Relaxed crystal structures

RbLi6SbO6 (R-3m), relaxed in r2SCAN:
{"group": "R-3m", "cell": {"a": 8.273, "c": 7.206}, "sites": [["Rb", "3a", 0, 0, 0], ["Li", "18g", 0.343, 0, 0.5], ["Sb", "3b", 0, 0, 0.5], ["O", "18h", 0.1182, 0.8818, 0.6532]]}

RbGeSbO5 (Pna21), relaxed in r2SCAN:
{"group": "Pna2_1", "cell": {"a": 13.428, "b": 6.727, "c": 10.818}, "sites": [["Rb", "4a", 0.3861, 0.7773, 0.678], ["Rb", "4a", 0.1102, 0.6962, 0.9337], ["Sb", "4a", 0.3811, 0.5053, -0.0024], ["Sb", "4a", 0.2465, 0.2556, 0.7508], ["Ge", "4a", 0.4994, 0.3198, 0.7497], ["Ge", "4a", 0.1807, 0.5087, 0.4986], ["O", "4a", 0.486, 0.4917, 0.869], ["O", "4a", 0.5084, 0.4606, 0.6141], ["O", "4a", 0.391, 0.1771, 0.7332], ["O", "4a", 0.603, 0.1654, 0.7691], ["O", "4a", 0.2224, 0.9663, 0.3719], ["O", "4a", 0.2211, 0.0475, 0.6245], ["O", "4a", 0.1095, 0.3001, 0.4596], ["O", "4a", 0.1045, 0.713, 0.5309], ["O", "4a", 0.267, 0.5513, 0.3788], ["O", "4a", 0.2628, 0.4566, 0.6207]]}

RbWSbO6 (P4122), relaxed in r2SCAN:
{"group": "P4_122", "cell": {"a": 7.263, "c": 10.263}, "sites": [["Rb", "4c", 0.2524, 0.2524, 0.375], ["W", "4a", 0, 0.2541, 0], ["Sb", "4b", 0.5, 0.256, 0], ["O", "4c", 0.5487, 0.5487, 0.375], ["O", "4c", 0.933, 0.933, 0.375], ["O", "8d", 0.0605, 0.4383, 0.8769], ["O", "8d", 0.2444, 0.2456, 0.0652]]}

RbMoSbO6 (P41), relaxed in r2SCAN:
{"group": "P4_1", "cell": {"a": 7.249, "c": 10.333}, "sites": [["Rb", "4a", 0.76, 0.7426, 0.64], ["Mo", "4a", 0.7393, 0.0073, 0.0119], ["Sb", "4a", 0.7414, 0.5175, -0.0043], ["O", "4a", 0.7564, 0.7727, 0.9301], ["O", "4a", 0.7418, 0.7461, 0.3055], ["O", "4a", 0.9165, 0.9474, 0.1277], ["O", "4a", 0.53, 0.5641, 0.1077], ["O", "4a", 0.5466, 0.9446, 0.1179], ["O", "4a", 0.9334, 0.5693, 0.1209]]}

RbUSbO6 (P41), relaxed in r2SCAN:
{"group": "P4_1", "cell": {"a": 7.625, "c": 10.71}, "sites": [["Rb", "4a", 0.6984, 0.7477, 0.645], ["U", "4a", 0.7347, 0.005, -0.0069], ["Sb", "4a", 0.7307, 0.5046, -0.012], ["O", "4a", 0.7361, 0.7506, 0.9268], ["O", "4a", 0.7387, 0.7254, 0.3033], ["O", "4a", 0.928, 0.9372, 0.121], ["O", "4a", 0.5397, 0.5553, 0.1067], ["O", "4a", 0.5457, 0.9269, 0.1194], ["O", "4a", 0.9216, 0.5554, 0.1099]]}

Rb2UWSb2O12 (Pmc21), relaxed in r2SCAN:
{"group": "Pmc2_1", "cell": {"a": 7.247, "b": 10.384, "c": 7.807}, "sites": [["Rb", "2a", 0, 0.3905, 0.07], ["Rb", "2b", 0.5, 0.8953, 0.597], ["W", "2a", 0, 0.9848, 0.3057], ["U", "2b", 0.5, 0.4992, 0.7677], ["Sb", "4c", 0.2471, 0.7601, 0.0169], ["O", "2a", 0, 0.6862, 0.0111], ["O", "2b", 0.5, 0.1702, 0.5119], ["O", "2a", 0, 0.0802, 0.0127], ["O", "2b", 0.5, 0.5743, 0.5179], ["O", "4c", 0.1852, 0.8851, 0.1985], ["O", "4c", 0.1846, 0.8876, 0.8368], ["O", "4c", 0.3022, 0.3698, 0.6955], ["O", "4c", 0.3047, 0.3664, 0.3332]]}

Rb2UWSb2O12 (C2/m), relaxed in r2SCAN:
{"group": "C2/m", "cell": {"a": 12.714, "b": 7.249, "c": 7.593, "beta": 124.08}, "sites": [["Rb", "4i", 0.3929, 0, 0.1691], ["U", "2a", 0, 0, 0], ["W", "2c", 0, 0, 0.5], ["Sb", "4f", 0.25, 0.25, 0.5], ["O", "4i", 0.0645, 0, 0.798], ["O", "4i", 0.3197, 0, 0.5572], ["O", "8j", 0.1184, 0.1868, 0.5512], ["O", "8j", 0.1299, 0.1985, 0.1904]]}

Rb2UWSb2O12 (P2), relaxed in r2SCAN:
{"group": "P2", "cell": {"a": 5.391, "b": 9.423, "c": 6.248, "beta": 89.9}, "sites": [["Rb", "1a", 0, 0, 0], ["Rb", "1c", 0.5, 0.5256, 0], ["U", "1b", 0, 0.3458, 0.5], ["Sb", "1b", 0, 0.686, 0.5], ["W", "1d", 0.5, 0.8449, 0.5], ["Sb", "1d", 0.5, 0.1692, 0.5], ["O", "2e", 0.3964, 1.0026, 0.3253], ["O", "2e", 0.8062, 0.1927, 0.3247], ["O", "2e", 0.7917, 0.8177, 0.3248], ["O", "2e", 0.885, 0.5232, 0.3215], ["O", "2e", 0.3054, 0.7177, 0.3244], ["O", "2e", 0.3243, 0.3127, 0.321]]}
